Relaxed surfaces of NiRuW2 (Cmcm)

Miller indices refer to the conventional cell with roughly a = 5.4 Å, b = 9.4 Å, c = 4.4 Å. A slab's termination, or an adsorbate's site, needn't be the most stable one. Unless it was free, the lattice is the bulk crystal's, which may come from another functional.

A (010) slab (6 Ni, 6 Ru and 12 W atoms), relaxed in r2SCAN:
24
Lattice="4.3843 0 0 0 5.3905 0 0 0 27.2329" pbc="T T F"
Ni 1.096 0 7.507
Ru 1.096 2.695 7.458
W 3.288 1.367 8.107
W 3.288 4.024 8.107
W 1.096 1.362 9.739
W 1.096 4.029 9.739
Ru 3.288 2.695 10.435
Ni 3.288 0 10.464
Ru 1.096 0 12.087
Ni 1.096 2.695 12.056
W 3.288 1.329 12.791
W 3.288 4.061 12.791
W 1.096 1.329 14.442
W 1.096 4.061 14.442
Ru 3.288 0 15.146
Ni 3.288 2.695 15.177
Ni 1.096 0 16.769
Ru 1.096 2.695 16.798
W 3.288 1.362 17.494
W 3.288 4.029 17.494
W 1.096 1.367 19.126
W 1.096 4.024 19.126
Ni 3.288 0 19.726
Ru 3.288 2.695 19.775

A (001) slab (6 Ni, 6 Ru and 12 W atoms), relaxed in r2SCAN:
24
Lattice="5.3905 0 0 -2.6952 4.6991 0 0 0 25.7007" pbc="T T F"
Ni 0 3.165 7.395
Ru 2.695 3.206 7.381
W 1.35 0.834 7.508
W 4.04 0.834 7.508
W -1.358 3.883 9.519
W 1.358 3.883 9.519
Ru 0 1.551 9.578
Ni 2.695 1.554 9.591
Ni 0 3.16 11.725
Ru 2.695 3.165 11.738
W 1.333 0.83 11.79
W 4.057 0.83 11.79
W -1.362 3.869 13.91
W 1.362 3.869 13.91
Ru 0 1.534 13.963
Ni 2.695 1.539 13.976
Ni 0 3.145 16.11
Ru 2.695 3.149 16.123
W 1.337 0.816 16.182
W 4.053 0.816 16.182
W -1.345 3.865 18.193
W 1.345 3.865 18.193
Ru 0 1.493 18.32
Ni 2.695 1.534 18.306

A (110) slab (6 Ni, 6 Ru and 12 W atoms), relaxed in r2SCAN:
24
Lattice="4.3843 0 0 0 5.4172 0 0 0 27.2282" pbc="T T F"
Ni 3.288 2.672 7.495
W 3.288 5.345 7.501
Ru 1.096 4.154 8.131
W 1.096 1.454 8.211
Ru 3.288 1.3 9.711
W 3.288 4.04 9.695
W 1.096 0.036 10.498
Ni 1.096 2.713 10.492
Ni 3.288 0.001 12.052
W 3.288 2.671 12.07
Ru 1.096 1.398 12.853
W 1.096 4.122 12.855
W 3.288 1.349 14.373
Ru 3.288 4.072 14.375
Ni 1.096 0.052 15.177
W 1.096 2.8 15.158
W 3.288 0.017 16.73
Ni 3.288 2.758 16.736
W 1.096 1.431 17.533
Ru 1.096 4.17 17.517
W 3.288 4.016 19.017
Ru 3.288 1.317 19.098
W 1.096 0.126 19.727
Ni 1.096 2.799 19.733

A (221) slab (10 Ni, 10 Ru and 20 W atoms), relaxed in r2SCAN:
40
Lattice="5.4172 0 0 -2.682 9.9374 0 0 0 23.3219" pbc="T T F"
Ru 1.353 5.762 7.395
Ni 2.674 0.844 7.471
W -1.248 5.771 7.513
W 0.044 0.84 7.552
Ru 4.127 3.049 7.726
W 1.515 3.248 7.691
W 0.148 8.151 7.736
Ni 2.806 7.999 7.764
Ni 2.772 4.643 9.438
W -1.311 9.553 9.445
Ru 1.418 9.621 9.398
W 0.053 4.578 9.453
Ni 0.065 1.957 9.728
W 2.745 2.018 9.715
W 1.407 6.951 9.709
Ru -1.261 6.895 9.756
Ru 4.099 3.528 11.487
W 0.005 8.517 11.502
Ni 2.732 8.49 11.486
W 1.366 3.496 11.555
Ru 1.371 0.873 11.835
W 4.105 0.905 11.767
Ni 0.057 5.848 11.836
W 2.784 5.821 11.819
Ni -0.011 2.444 13.594
W 2.725 2.382 13.607
Ru -1.367 7.442 13.566
W 1.381 7.387 13.613
Ru 1.371 4.716 13.924
W 4.1 4.785 13.877
Ni 0.017 9.695 13.884
W 2.735 9.76 13.869
W 3.955 1.153 15.631
Ru 1.343 1.351 15.596
W 2.64 6.187 15.586
Ni -0.017 6.339 15.558
W 0.009 3.561 15.77
W -1.38 8.567 15.809
Ni 2.797 3.556 15.851
Ru 1.436 8.576 15.927
